Relaxed point defects in InGa5Al2N8 (I-4m2)

Each is one defect in a periodic cell, named by the atoms that it adds and removes. Nearby atoms may have rearranged, and its site needn't be the most stable one. Unless it was free, the lattice is the bulk crystal's, which may come from another functional.

N in place of one Ga atom (Al12Ga29In6N49, charge -4), loosely relaxed in r2SCAN+rVV10:
96
Lattice="-6.3959 0 -9.0384 -3.1979 9.5938 -4.5192 9.5938 3.1979 -4.5192" pbc="T T T"
Ga -1.556 11.211 -15.817
Ga 1.556 11.221 -15.772
N -3.263 11.306 -14.876
N -0.012 11.011 -14.771
N 0.001 8.017 -14.668
Ga 0.006 6.401 -13.573
Al -6.379 9.603 -13.563
Al 0.018 9.641 -13.573
In -3.133 9.72 -13.553
Al -3.161 6.484 -13.541
N -4.752 6.427 -12.463
N 1.629 6.42 -12.496
N -1.624 6.456 -12.456
N 1.479 3.201 -12.421
N -7.842 9.599 -12.404
N -4.896 9.613 -12.418
N -1.431 9.596 -12.363
N 1.488 9.587 -12.399
Ga -1.643 4.809 -11.415
Ga -4.809 4.8 -11.345
Ga 1.64 4.785 -11.297
Ga 4.755 4.785 -11.261
Ga -4.79 8.028 -11.313
Ga -1.544 8.006 -11.287
Ga 1.615 7.993 -11.309
Ga 1.604 11.234 -11.342
Ga -1.479 11.167 -11.219
N -0.075 4.691 -10.368
N 3.186 4.988 -10.253
N -3.21 1.552 -10.191
N -6.395 4.678 -10.24
N -3.218 4.849 -10.199
N -3.174 7.96 -10.161
N 0.032 8.041 -10.181
N 3.214 7.983 -10.155
N -6.369 8.135 -10.225
N 0.142 10.922 -10.106
N 3.251 11.214 -10.127
Al -0.17 3.204 -9.25
Al -6.414 3.207 -9.066
Ga -3.275 3.202 -9.094
In -6.396 6.412 -9.056
Al -3.178 6.392 -9.058
Al 3.213 6.361 -9.06
Ga 3.226 9.592 -9.053
In 0.063 6.266 -9.034
Al 0.069 9.495 -9.014
Ga -3.154 9.592 -9.047
N -4.857 3.215 -7.98
N -1.694 3.201 -8.019
N 0.963 3.253 -7.981
N 4.85 9.572 -7.972
N -4.648 6.4 -7.896
N -1.704 6.377 -7.897
N 4.674 6.408 -7.876
N 1.601 9.529 -7.925
N -4.741 9.588 -7.947
N -1.521 9.559 -7.939
N 5.122 3.203 -7.801
N 1.765 6.394 -7.85
N 2.325 3.164 -7.44
Ga 1.562 11.182 -6.889
Ga -1.566 1.637 -6.824
Ga -4.791 4.794 -6.797
Ga -1.567 4.758 -6.821
Ga 4.781 4.76 -6.821
Ga -4.78 7.998 -6.782
Ga -1.575 7.961 -6.792
Ga 1.654 7.975 -6.76
Ga 4.805 8.001 -6.788
Ga 7.98 7.999 -6.793
Ga 1.673 4.791 -6.741
N -3.164 1.468 -5.721
N -3.178 4.914 -5.714
N -3.163 7.856 -5.701
N 3.227 7.945 -5.657
N 0.019 1.619 -5.617
N 0 4.77 -5.604
N 6.43 4.778 -5.607
N 3.296 5.059 -5.606
N 0.022 8.029 -5.628
In 3.149 3.196 -4.69
Al -3.168 0.009 -4.514
In -3.21 3.178 -4.535
Al 0.009 3.194 -4.535
Al 6.4 3.199 -4.535
Al -3.183 6.382 -4.538
Ga -0.001 6.395 -4.519
In -3.182 9.593 -4.523
N -1.468 3.194 -3.366
N 1.483 3.195 -3.381
N 4.872 3.196 -3.438
N -1.619 6.392 -3.438
Ga -1.603 1.592 -2.266
Ga 1.599 1.596 -2.301
N 0.017 1.729 -1.191

N in place of one Ga atom (Al12Ga29In6N49, charge +1, atomic moments summing to 0.8 μB), loosely relaxed in r2SCAN+rVV10:
96
Lattice="-6.3959 0 -9.0384 -3.1979 9.5938 -4.5192 9.5938 3.1979 -4.5192" pbc="T T T"
Ga -1.602 11.238 -15.785
Ga 1.605 11.153 -15.795
N -3.208 11.32 -14.714
N 0.001 8.046 -14.646
N 0.001 11.162 -14.642
Al -6.387 9.56 -13.559
Al 3.184 12.767 -13.564
Ga -0.007 6.41 -13.547
In 3.24 9.512 -13.489
In -3.194 9.589 -13.545
Al 0 9.602 -13.53
N -4.778 6.376 -12.461
N 1.647 6.396 -12.456
N 1.472 3.221 -12.381
N -1.647 6.391 -12.441
N -7.847 9.521 -12.381
N -4.926 9.558 -12.377
N -1.472 9.579 -12.36
N 1.487 9.623 -12.383
Ga 1.664 8.013 -11.366
Ga -4.82 4.773 -11.308
Ga -1.613 4.789 -11.284
Ga 1.593 4.808 -11.284
Ga -4.806 7.962 -11.286
Ga -1.58 7.977 -11.273
Ga 1.587 11.22 -11.293
Ga 4.795 11.234 -11.219
N 4.837 8.337 -11.074
N 3.562 8.108 -10.308
N -3.192 1.51 -10.184
N -6.411 4.651 -10.216
N -0.013 4.669 -10.199
N 3.214 4.845 -10.157
N -6.381 8.047 -10.155
N 0.084 8.115 -10.222
N -0.001 11.072 -10.21
N -3.228 4.803 -10.127
N -3.221 7.886 -10.08
N 3.187 11.282 -10.127
Al -6.385 3.159 -9.07
Al 3.296 6.401 -9.082
Al 0.028 9.596 -9.065
In -6.379 0.044 -9.02
Ga -3.245 3.139 -9.044
Al -0.019 3.197 -9.041
Ga 3.194 3.215 -9.033
Al -3.203 6.302 -8.972
In 0.003 6.397 -9.037
Ga -3.197 9.569 -9.038
Ga 3.249 9.681 -9.02
Al 6.35 9.67 -9.017
N -4.853 3.024 -8.046
N -1.546 9.572 -7.964
N 1.602 9.583 -7.972
N -1.597 3.174 -7.934
N 1.549 3.2 -7.936
N 4.828 3.217 -7.93
N -1.735 6.396 -7.854
N 1.787 6.434 -7.949
N 4.696 6.428 -7.87
N -4.844 9.546 -7.941
N 4.836 9.634 -7.894
N -4.705 6.179 -7.552
Ga -4.784 1.576 -6.822
Ga -1.613 1.563 -6.781
Ga 1.595 1.596 -6.771
Ga -1.672 4.785 -6.837
Ga 1.595 4.822 -6.82
Ga 4.778 4.824 -6.781
Ga 7.96 4.801 -6.814
Ga -1.589 8.004 -6.777
Ga 1.635 7.992 -6.799
Ga 4.801 8.01 -6.761
Ga 7.978 7.975 -6.782
Ga 1.609 11.192 -6.791
N -3.531 5.029 -5.801
N -3.205 1.445 -5.691
N -0.071 4.759 -5.665
N 3.168 4.941 -5.701
N -3.185 7.899 -5.68
N 3.205 7.868 -5.686
N 0.022 8.008 -5.651
N -0.013 1.612 -5.624
N 6.38 4.784 -5.628
In -3.251 3.223 -4.614
Al -0.026 3.189 -4.537
In 3.183 3.21 -4.528
Al 6.388 3.243 -4.493
Ga -0.014 6.385 -4.537
Al 3.187 6.4 -4.524
N -1.532 3.209 -3.413
N 1.443 3.191 -3.372
N -1.665 6.357 -3.446
N 4.909 3.206 -3.349
Ga 1.588 1.587 -2.286
N -0.037 1.709 -1.233

N in place of one Ga atom (Al12Ga29In6N49, charge -1, atomic moments summing to 0.7 μB), loosely relaxed in r2SCAN+rVV10:
96
Lattice="-6.3959 0 -9.0384 -3.1979 9.5938 -4.5192 9.5938 3.1979 -4.5192" pbc="T T T"
Ga -1.61 11.181 -15.831
Ga 1.621 11.153 -15.769
N -0.012 8.019 -14.665
N -0.012 11.124 -14.658
N -3.204 11.304 -14.736
Ga -0.016 6.377 -13.567
In -3.208 9.578 -13.566
Al 3.182 12.787 -13.57
Al -6.399 9.574 -13.542
Al 0.01 9.57 -13.544
In 3.319 9.494 -13.383
N -4.772 6.38 -12.462
N -1.659 6.372 -12.461
N 1.6 6.37 -12.474
N 1.471 3.185 -12.402
N -4.927 9.569 -12.373
N -1.48 9.573 -12.396
N 1.487 9.575 -12.387
N -7.84 9.535 -12.343
Ga -4.813 4.785 -11.292
Ga -1.6 4.771 -11.299
Ga 1.592 4.783 -11.305
Ga 4.777 4.817 -11.324
Ga -4.822 7.968 -11.283
Ga -1.627 7.976 -11.308
Ga 1.586 7.963 -11.284
Ga -1.603 11.164 -11.299
Ga 1.597 11.175 -11.303
Ga 4.832 11.288 -11.231
N -3.205 1.525 -10.162
N -6.402 4.678 -10.195
N -0.006 4.654 -10.211
N -0.065 8.13 -10.234
N -0.002 11.057 -10.218
N 3.202 11.22 -10.152
N -3.199 4.812 -10.143
N 3.179 4.791 -10.136
N -3.228 7.92 -10.122
N -6.372 8.037 -10.121
N 2.956 7.873 -10.027
Al -0.008 3.178 -9.061
In 0.084 6.414 -9.085
Ga 3.214 9.501 -9.119
Al 0.004 9.581 -9.06
In -6.357 0.087 -9.004
Al -6.397 3.179 -9.039
Ga -3.267 3.162 -9.016
Ga 3.185 3.173 -9.045
Al -3.098 6.353 -9.032
Al 3.157 6.373 -9.038
Ga -3.203 9.579 -9.04
Al 6.381 9.694 -9.043
N -4.87 3.046 -8.036
N -1.57 3.173 -7.957
N -4.848 9.601 -7.954
N -1.566 9.599 -7.952
N 1.545 3.165 -7.934
N 4.821 3.185 -7.94
N -1.636 6.424 -7.903
N 4.661 6.396 -7.896
N 1.551 9.588 -7.937
N 4.834 9.585 -7.948
N 1.719 6.335 -7.817
N -4.442 6.345 -7.675
Ga -1.557 4.808 -6.883
Ga -1.619 1.583 -6.78
Ga 1.588 4.759 -6.766
Ga 4.778 4.8 -6.804
Ga 7.945 4.835 -6.829
Ga -1.569 8.011 -6.789
Ga 1.613 7.977 -6.803
Ga 4.79 7.985 -6.796
Ga 7.987 7.992 -6.777
Ga 1.591 11.167 -6.791
N -4.417 5.708 -6.391
N -3.214 5.121 -5.879
N -3.212 1.48 -5.687
N 3.19 4.904 -5.688
N 3.202 7.852 -5.697
N -3.145 7.968 -5.672
N -0.012 1.619 -5.626
N -0.038 4.74 -5.632
N 6.369 4.745 -5.642
N 0.016 8.019 -5.624
In -3.306 3.315 -4.675
Al -0.038 3.189 -4.521
In 3.187 3.179 -4.516
Al 6.39 3.183 -4.519
Ga -0.014 6.386 -4.53
Al 3.185 6.381 -4.539
N -1.564 3.237 -3.429
N 1.441 3.199 -3.361
N 4.92 3.182 -3.355
N -1.647 6.385 -3.422
Ga 1.577 1.6 -2.264
N -0.059 1.742 -1.234

N in place of one Ga atom (Al12Ga29In6N49, charge -3, atomic moments summing to 0.7 μB), loosely relaxed in r2SCAN+rVV10:
96
Lattice="-6.3959 0 -9.0384 -3.1979 9.5938 -4.5192 9.5938 3.1979 -4.5192" pbc="T T T"
Ga -1.548 11.206 -15.808
Ga 1.549 11.215 -15.767
N -0.015 11.005 -14.752
N -3.239 11.3 -14.815
N 0.014 8 -14.68
Ga 0.022 6.39 -13.579
Al -3.16 6.469 -13.554
In -9.588 9.591 -13.556
Al -6.399 9.598 -13.553
Al 0.022 9.609 -13.586
In -3.156 9.66 -13.551
N -4.748 6.412 -12.469
N -1.623 6.426 -12.475
N 1.635 6.416 -12.492
N 1.475 3.199 -12.402
N -1.44 9.518 -12.388
N -7.856 9.598 -12.393
N -4.91 9.591 -12.413
N 1.48 9.58 -12.394
Ga -1.645 4.808 -11.407
Ga -4.807 4.789 -11.341
Ga 1.635 4.79 -11.282
Ga 4.74 4.786 -11.255
Ga -1.544 7.95 -11.28
Ga -4.8 8.005 -11.303
Ga 1.62 7.988 -11.307
Ga 1.615 11.223 -11.343
Ga -1.477 11.005 -11.2
N -0.089 4.704 -10.362
N -3.202 1.552 -10.179
N -6.388 4.67 -10.239
N -3.212 4.833 -10.189
N 3.183 5.009 -10.242
N -3.177 7.939 -10.162
N 3.221 7.999 -10.16
N -6.379 8.126 -10.218
N 0.033 8.056 -10.179
N 0.109 10.956 -10.125
N 3.242 11.219 -10.132
Al -0.181 3.219 -9.254
Al -6.403 3.201 -9.06
Ga -3.25 3.192 -9.076
In -6.398 6.4 -9.05
Al -3.174 6.38 -9.053
Al 3.222 6.394 -9.06
Ga 3.229 9.6 -9.053
Al 6.388 3.198 -9.028
In 0.092 6.277 -9.025
Al 0.062 9.514 -9.015
Ga -3.179 9.565 -9.045
N 1.201 3.664 -8.251
N -4.836 3.214 -7.974
N -1.628 3.18 -7.984
N 4.847 9.576 -7.967
N -4.645 6.397 -7.897
N -1.692 6.374 -7.9
N 4.687 6.407 -7.876
N -4.772 9.583 -7.947
N -1.532 9.564 -7.947
N 1.597 9.58 -7.93
N 5.034 3.196 -7.825
N 1.789 6.492 -7.845
N 2.054 3.094 -7.362
Ga 1.579 11.195 -6.857
Ga -1.604 1.589 -6.802
Ga -4.787 4.797 -6.796
Ga -1.574 4.776 -6.808
Ga 4.806 4.764 -6.826
Ga -4.783 7.99 -6.784
Ga -1.582 7.964 -6.794
Ga 1.648 8.036 -6.758
Ga 4.814 7.998 -6.793
Ga 1.677 4.908 -6.727
N -3.184 1.46 -5.711
N -3.175 4.914 -5.711
N -3.17 7.857 -5.701
N 3.228 7.927 -5.669
N 0.014 1.596 -5.641
N 0.015 4.774 -5.625
N 6.435 4.768 -5.616
N 3.289 5.032 -5.63
N 0.016 8.04 -5.63
In 3.184 3.202 -4.653
Al 0.018 3.187 -4.554
In -3.2 3.178 -4.536
Al 6.411 3.198 -4.532
Al -3.184 6.385 -4.535
Ga -0.003 6.405 -4.521
N -1.45 3.187 -3.382
N 1.49 3.188 -3.397
N 4.893 3.193 -3.42
N -1.616 6.388 -3.439
Ga -1.59 1.592 -2.272
Ga 1.601 1.593 -2.299
Ga -1.599 4.792 -2.282
N 0.022 1.725 -1.189

N in place of one Al atom (Al11Ga30In6N49, charge +2), loosely relaxed in r2SCAN+rVV10:
96
Lattice="-6.3959 0 -9.0384 -3.1979 9.5938 -4.5192 9.5938 3.1979 -4.5192" pbc="T T T"
Ga -1.621 11.19 -15.822
Ga 1.602 11.201 -15.789
N -0.04 8.037 -14.669
N -0.016 11.16 -14.673
N -3.208 11.325 -14.729
N 2.846 6.388 -13.829
Ga -0.082 6.392 -13.645
In -3.211 9.596 -13.556
Al -0.027 9.611 -13.556
In 3.205 3.263 -13.528
Al -3.21 6.379 -13.542
In 3.206 9.513 -13.526
Al -6.39 9.578 -13.528
Al 3.201 12.76 -13.543
N 1.839 6.39 -12.766
N 1.458 3.187 -12.42
N -4.778 6.345 -12.379
N -1.614 6.392 -12.444
N -7.866 9.592 -12.375
N -4.926 9.576 -12.366
N -1.481 9.596 -12.392
N 1.459 9.594 -12.419
Ga -4.757 4.721 -11.259
Ga 1.66 4.744 -11.336
Ga -1.584 4.78 -11.298
Ga -4.792 7.992 -11.268
Ga -1.586 8.011 -11.297
Ga 1.65 8.05 -11.319
Ga -1.604 11.19 -11.301
Ga 1.58 11.186 -11.302
Ga 4.8 11.175 -11.275
N 0.048 4.694 -10.261
N 3.208 4.837 -10.164
N 3.206 7.948 -10.163
N -6.391 8.055 -10.169
N 0.037 8.105 -10.241
N -0.01 11.047 -10.209
N 3.183 11.216 -10.151
N -3.208 1.56 -10.11
N -3.191 4.824 -10.119
N -3.178 7.964 -10.128
N -6.519 2.015 -10.015
N -6.512 4.366 -10.015
Al 0.026 3.21 -9.061
Ga -3.181 3.194 -8.983
Ga 3.187 3.197 -9.045
Al -3.18 6.403 -9.02
In 0.011 6.391 -9.041
Al 3.184 6.392 -9.044
Ga -3.189 9.602 -9.025
Al 0.008 9.587 -9.041
Ga 3.181 9.586 -9.041
Al 6.398 9.619 -9.021
N -1.514 3.207 -7.927
N 1.57 3.201 -7.932
N 4.824 3.189 -7.938
N -4.658 6.389 -7.867
N -1.713 6.409 -7.861
N 1.73 6.391 -7.867
N 4.661 6.389 -7.883
N -4.815 9.596 -7.891
N -1.576 9.622 -7.882
N 1.556 9.58 -7.922
N 4.819 9.59 -7.936
N -4.693 3.196 -7.825
Ga -4.754 1.609 -6.77
Ga -1.585 1.592 -6.775
Ga -4.757 4.785 -6.773
Ga -1.587 4.808 -6.77
Ga 1.594 4.8 -6.776
Ga 4.739 4.791 -6.804
Ga 7.878 4.812 -6.815
Ga -1.593 7.99 -6.753
Ga 1.594 7.976 -6.767
Ga 4.737 7.986 -6.8
Ga 7.88 7.969 -6.814
Ga 1.595 11.186 -6.775
N -3.164 1.427 -5.661
N 3.183 4.916 -5.67
N -3.166 4.964 -5.659
N 3.181 7.848 -5.664
N -3.194 7.922 -5.657
N 0.006 1.636 -5.607
N 6.354 4.745 -5.631
N 0.006 4.757 -5.604
N 0.003 8.016 -5.596
In -3.224 3.195 -4.563
Al -0.006 3.196 -4.517
In 3.184 3.178 -4.526
Al 6.367 3.173 -4.516
Ga 0.007 6.379 -4.498
N -1.618 6.384 -3.367
N -1.485 3.193 -3.342
N 1.446 3.188 -3.327
N 4.906 3.187 -3.348
Ga 1.641 1.651 -2.23

N in place of one Al atom (Al11Ga30In6N49, charge -2), loosely relaxed in r2SCAN+rVV10:
96
Lattice="-6.3959 0 -9.0384 -3.1979 9.5938 -4.5192 9.5938 3.1979 -4.5192" pbc="T T T"
Ga -1.601 11.228 -15.804
Ga 1.608 11.199 -15.785
N -0.021 8.014 -14.67
N -3.199 11.32 -14.705
N -0.007 11.145 -14.642
In 3.183 3.472 -13.566
Ga 0.01 6.391 -13.508
Al -6.422 9.601 -13.541
In -3.218 9.581 -13.549
Al 0.001 9.568 -13.547
Al 3.218 12.688 -13.516
N -4.759 6.413 -12.488
N 1.474 3.222 -12.372
N -1.691 6.389 -12.445
N -7.891 9.599 -12.373
N -4.951 9.573 -12.381
N -1.48 9.575 -12.391
N 1.473 9.552 -12.392
N 1.442 6.384 -12.302
Ga -4.743 4.763 -11.394
Ga -1.602 1.623 -11.267
Ga -1.603 4.796 -11.27
Ga 1.567 4.83 -11.265
Ga 1.573 7.948 -11.28
Ga -4.824 7.976 -11.283
Ga -1.606 7.984 -11.284
Ga 1.616 11.141 -11.312
Ga -1.6 11.166 -11.288
Ga 4.809 11.186 -11.265
Ga 4.813 4.773 -11.214
Ga 4.814 8.022 -11.212
N -6.361 4.448 -10.404
N -0.037 4.64 -10.152
N -0.035 8.138 -10.171
N 0.015 11.038 -10.223
N -3.215 1.561 -10.14
N -3.224 4.842 -10.141
N 3.177 4.81 -10.089
N -6.396 7.988 -10.147
N -3.22 7.957 -10.134
N 3.174 7.983 -10.092
N 3.193 11.236 -10.123
N -5.865 3.203 -9.805
In -6.407 6.114 -9.062
Ga -3.373 3.202 -9.003
Al -0.021 3.185 -9.004
Ga 3.191 3.183 -9.014
Al -3.23 6.394 -9.019
In -0.036 6.396 -9.034
Al 3.179 6.399 -9.028
Ga -3.205 9.592 -9.024
Al -0.004 9.594 -9.034
Ga 3.19 9.608 -9.012
Al 6.411 9.695 -8.993
N -1.557 3.189 -7.914
N 1.563 3.181 -7.907
N 4.835 3.166 -7.914
N -4.7 6.39 -7.853
N -1.763 6.417 -7.853
N 1.703 6.402 -7.867
N 4.67 6.4 -7.894
N -4.82 9.579 -7.891
N -1.559 9.59 -7.941
N 1.551 9.616 -7.912
N 4.83 9.624 -7.909
N -4.477 3.2 -7.501
Ga -1.637 1.588 -6.775
Ga -1.641 4.802 -6.781
Ga 1.589 4.804 -6.78
Ga 4.805 4.808 -6.806
Ga 7.953 4.851 -6.823
Ga 7.949 7.934 -6.822
Ga -1.63 8.015 -6.758
Ga 1.583 7.998 -6.777
Ga 4.789 7.991 -6.796
N 3.205 4.944 -5.718
N 3.19 7.872 -5.708
N -3.16 1.343 -5.61
N -0.005 1.615 -5.629
N -0.009 4.772 -5.635
N 6.381 4.767 -5.629
N -3.159 5.049 -5.605
N -3.201 7.999 -5.622
N -0.016 8.037 -5.617
In -3.247 3.195 -4.645
In 3.263 3.199 -4.59
Al -0.009 3.197 -4.547
Al 6.41 3.214 -4.501
Ga -0.016 6.395 -4.516
Al 3.192 6.406 -4.546
N 1.518 3.201 -3.478
N -1.525 3.194 -3.449
N -1.623 6.407 -3.372
N 4.931 3.206 -3.342
Ga 1.642 1.653 -2.335
N 0.019 1.939 -1.343

N in place of one Al atom (Al11Ga30In6N49, charge -4), loosely relaxed in r2SCAN+rVV10:
96
Lattice="-6.3959 0 -9.0384 -3.1979 9.5938 -4.5192 9.5938 3.1979 -4.5192" pbc="T T T"
Ga -1.605 11.131 -15.788
N 0.008 8.028 -14.667
N -3.195 11.287 -14.679
N -0.002 11.146 -14.633
In 3.062 3.542 -13.586
Ga 0.077 6.37 -13.568
Al 3.152 12.762 -13.619
In -3.232 9.568 -13.512
Al 0.025 9.572 -13.546
Al -6.473 9.656 -13.53
N 2.735 5.48 -12.548
N -4.732 6.429 -12.496
N -1.619 6.395 -12.476
N 1.374 3.03 -12.362
N -4.975 9.601 -12.381
N -1.467 9.585 -12.39
N 1.491 9.568 -12.392
N -7.962 9.687 -12.413
N 1.501 6.323 -12.278
Ga 4.512 5.004 -11.445
Ga -1.575 1.621 -11.286
Ga -4.813 4.786 -11.311
Ga -1.567 4.798 -11.307
Ga -4.833 7.994 -11.291
Ga -1.578 7.985 -11.299
Ga 1.656 7.955 -11.308
Ga -8.017 8.087 -11.332
Ga 1.63 11.149 -11.318
Ga -1.608 11.165 -11.267
Ga 1.639 4.614 -11.219
N -6.4 4.701 -10.364
N -3.177 1.602 -10.159
N -0.016 4.605 -10.16
N -3.168 4.867 -10.176
N -3.195 7.968 -10.163
N -6.437 8.087 -10.226
N 0.033 8.105 -10.232
N 0.026 11.041 -10.227
N 3.233 7.959 -10.116
N 3.193 11.211 -10.15
N 3.164 4.799 -9.929
In -6.386 6.269 -9.09
In -0.005 6.377 -9.06
Al 0.048 9.564 -9.08
Ga -3.156 3.249 -9.021
Al 0.027 3.162 -8.995
Ga 3.219 3.169 -8.966
Al -3.206 6.411 -9.037
Al 3.187 6.397 -8.982
Ga -3.199 9.607 -8.988
Ga 3.235 9.595 -9.032
N -4.914 9.548 -8.033
N -1.473 9.535 -8.02
N -1.471 3.194 -7.897
N 1.579 3.173 -7.879
N 4.849 3.162 -7.901
N -1.733 6.417 -7.871
N 4.681 6.401 -7.858
N -4.675 6.467 -7.885
N 1.591 9.611 -7.936
N 4.847 9.564 -7.912
N 1.697 6.428 -7.841
N -4.35 3.356 -7.657
Ga -1.619 4.817 -6.771
Ga 1.596 4.814 -6.77
Ga 4.823 4.798 -6.802
Ga -4.724 4.894 -6.765
Ga -1.651 8.04 -6.755
Ga 1.583 8.022 -6.761
Ga 4.823 7.975 -6.776
Ga -4.778 8.052 -6.786
Ga -1.687 1.605 -6.749
N -3.291 1.43 -5.706
N 3.221 4.943 -5.716
N 3.205 7.876 -5.698
N -0.014 1.631 -5.61
N 6.413 4.735 -5.644
N 0.008 4.791 -5.618
N -3.146 5.051 -5.621
N -3.228 7.957 -5.647
N -0.014 8.082 -5.614
In -3.272 3.212 -4.659
In 3.226 3.2 -4.576
Al -0.016 3.211 -4.508
Al 6.395 3.166 -4.514
Ga -0.008 6.434 -4.508
Al 3.216 6.404 -4.541
Al -3.183 6.501 -4.502
N -1.554 3.248 -3.456
N 1.515 3.231 -3.435
N 4.914 3.203 -3.364
N -1.642 6.477 -3.42
Ga -1.631 1.622 -2.405
Ga 1.652 1.617 -2.354
Ga -1.577 4.808 -2.304
N 0.005 1.394 -1.727

N in place of one Al atom (Al11Ga30In6N49, charge +3, atomic moments summing to 0.7 μB), loosely relaxed in r2SCAN+rVV10:
96
Lattice="-6.3959 0 -9.0384 -3.1979 9.5938 -4.5192 9.5938 3.1979 -4.5192" pbc="T T T"
Ga -1.625 11.185 -15.822
Ga 1.597 11.196 -15.791
N -0.038 8.038 -14.669
N -0.018 11.16 -14.676
N -3.211 11.326 -14.729
N 2.75 6.388 -13.889
Ga -0.114 6.394 -13.656
In -3.216 9.597 -13.556
Al -0.034 9.614 -13.555
In 3.19 3.251 -13.53
In 3.193 9.526 -13.527
Al -6.39 9.574 -13.532
Al 3.202 12.755 -13.541
N 1.858 6.39 -12.783
N 1.451 3.183 -12.422
N -4.781 6.348 -12.38
N -1.623 6.394 -12.444
N -7.874 9.593 -12.383
N -4.932 9.578 -12.367
N -1.486 9.596 -12.392
N 1.452 9.6 -12.42
Ga -4.746 4.721 -11.282
Ga 1.645 4.722 -11.326
Ga -1.582 4.782 -11.311
Ga -4.793 7.993 -11.27
Ga -1.595 8.014 -11.297
Ga 1.636 8.072 -11.31
Ga -1.604 11.19 -11.302
Ga 1.575 11.191 -11.302
Ga 4.795 11.18 -11.275
Ga 4.838 4.736 -11.235
Ga 4.839 8.05 -11.233
N 0.039 4.692 -10.259
N 3.2 4.837 -10.168
N 3.199 7.947 -10.165
N -6.396 8.059 -10.175
N 0.03 8.103 -10.241
N -0.012 11.046 -10.211
N 3.18 11.216 -10.155
N -3.212 1.56 -10.115
N -3.195 4.821 -10.122
N -3.185 7.961 -10.127
N -6.515 2.022 -10.007
N -6.505 4.36 -10.003
Al 0.033 3.208 -9.061
Ga -3.107 3.192 -9.035
Ga 3.183 3.188 -9.038
Al -3.182 6.404 -9.02
In 0.006 6.39 -9.039
Al 3.179 6.391 -9.038
Ga -3.188 9.599 -9.03
Al 0.005 9.587 -9.045
Ga 3.176 9.595 -9.036
Al 6.397 9.624 -9.018
N -1.508 3.205 -7.917
N 1.57 3.202 -7.932
N 4.824 3.192 -7.942
N -4.667 6.385 -7.87
N -1.719 6.405 -7.861
N 1.726 6.391 -7.868
N 4.661 6.391 -7.885
N -4.816 9.592 -7.897
N -1.577 9.616 -7.887
N 1.552 9.58 -7.925
N 4.818 9.589 -7.939
N -4.493 3.195 -7.684
Ga -1.571 1.583 -6.772
Ga -1.571 4.814 -6.768
Ga 1.594 4.801 -6.777
Ga 4.732 4.791 -6.808
Ga 7.865 4.799 -6.831
Ga -1.594 7.988 -6.755
Ga 1.592 7.977 -6.768
Ga 4.728 7.988 -6.801
Ga 7.865 7.981 -6.828
Ga 1.601 11.184 -6.784
N -3.152 1.434 -5.651
N 3.182 4.92 -5.673
N -3.199 7.918 -5.663
N 3.178 7.852 -5.666
N 0.008 1.635 -5.605
N 6.357 4.749 -5.633
N 0.009 4.758 -5.602
N -3.151 4.957 -5.647
N -0.001 8.016 -5.598
In -3.214 3.194 -4.54
Al -0.002 3.195 -4.52
In 3.186 3.179 -4.537
Al 6.362 3.173 -4.52
Ga 0.008 6.383 -4.501
Al 3.178 6.382 -4.508
N 4.902 3.187 -3.352
N -1.62 6.388 -3.372
N -1.472 3.194 -3.326
N 1.45 3.187 -3.334
Ga 1.656 1.646 -2.259

N in place of one Al atom (Al11Ga30In6N49, charge +1, atomic moments summing to 0.8 μB), loosely relaxed in r2SCAN+rVV10:
96
Lattice="-6.3959 0 -9.0384 -3.1979 9.5938 -4.5192 9.5938 3.1979 -4.5192" pbc="T T T"
Ga -1.62 11.197 -15.83
Ga 1.605 11.196 -15.788
N -0.054 8.039 -14.678
N -0.018 11.158 -14.674
N -3.206 11.325 -14.73
N 2.88 6.39 -13.812
Ga -0.063 6.391 -13.641
In -3.21 9.595 -13.558
Al -0.026 9.602 -13.563
In 3.21 3.29 -13.533
Al -3.213 6.375 -13.537
In 3.21 9.489 -13.531
Al -6.391 9.58 -13.525
Al 3.208 12.754 -13.536
N 1.791 6.39 -12.765
N 1.459 3.194 -12.423
N -4.78 6.343 -12.375
N -1.62 6.392 -12.447
N -7.863 9.586 -12.371
N -4.923 9.575 -12.365
N -1.48 9.597 -12.392
N 1.459 9.589 -12.421
Ga 1.664 4.776 -11.363
Ga -1.59 4.782 -11.299
Ga -4.794 7.989 -11.263
Ga -1.585 8.008 -11.299
Ga 1.657 8.018 -11.348
Ga -1.601 11.191 -11.301
Ga 1.58 11.178 -11.306
Ga 4.803 11.181 -11.273
Ga -4.789 4.716 -11.232
N 0.052 4.694 -10.269
N 3.205 4.835 -10.167
N 3.204 7.95 -10.163
N -6.39 8.049 -10.162
N 0.043 8.105 -10.246
N -0.009 11.049 -10.207
N 3.18 11.216 -10.15
N -3.206 1.56 -10.109
N -6.539 1.985 -10.066
N -6.537 4.398 -10.067
N -3.191 4.824 -10.115
N -3.176 7.964 -10.125
Al 0.031 3.213 -9.065
Ga 3.191 3.198 -9.051
Ga -3.173 3.194 -8.976
Al -3.183 6.401 -9.013
In 0.007 6.39 -9.046
Al 3.183 6.391 -9.049
Ga -3.192 9.603 -9.019
Al 0.006 9.586 -9.042
Ga 3.182 9.584 -9.044
Al 6.403 9.626 -9.014
N -1.498 3.207 -7.925
N 1.574 3.201 -7.935
N 4.821 3.184 -7.94
N -4.658 6.394 -7.86
N -1.711 6.41 -7.858
N 1.726 6.39 -7.871
N 4.651 6.387 -7.886
N -4.817 9.596 -7.89
N -1.574 9.624 -7.879
N 1.554 9.581 -7.923
N 4.816 9.592 -7.937
N -4.641 3.197 -7.786
Ga -4.747 1.606 -6.768
Ga -1.585 1.592 -6.77
Ga -4.747 4.787 -6.767
Ga -1.588 4.808 -6.764
Ga 1.595 4.8 -6.776
Ga 4.744 4.79 -6.802
Ga 7.903 4.824 -6.802
Ga 1.594 7.975 -6.767
Ga 4.741 7.983 -6.799
Ga 7.899 7.957 -6.802
Ga 1.59 11.188 -6.773
Ga -1.596 7.993 -6.748
N -3.16 1.417 -5.654
N 3.18 4.915 -5.671
N 3.177 7.845 -5.664
N 0.011 1.635 -5.608
N 6.343 4.742 -5.641
N 0.009 4.758 -5.604
N -3.161 4.974 -5.649
N -3.194 7.929 -5.65
N 0.005 8.016 -5.595
In -3.23 3.194 -4.564
Al -0.014 3.195 -4.51
In 3.176 3.18 -4.517
Al 6.368 3.182 -4.522
Ga 0.004 6.379 -4.492
N -1.502 3.193 -3.367
N -1.62 6.385 -3.365
N 1.444 3.189 -3.325
N 4.905 3.187 -3.35
Ga 1.608 1.659 -2.203
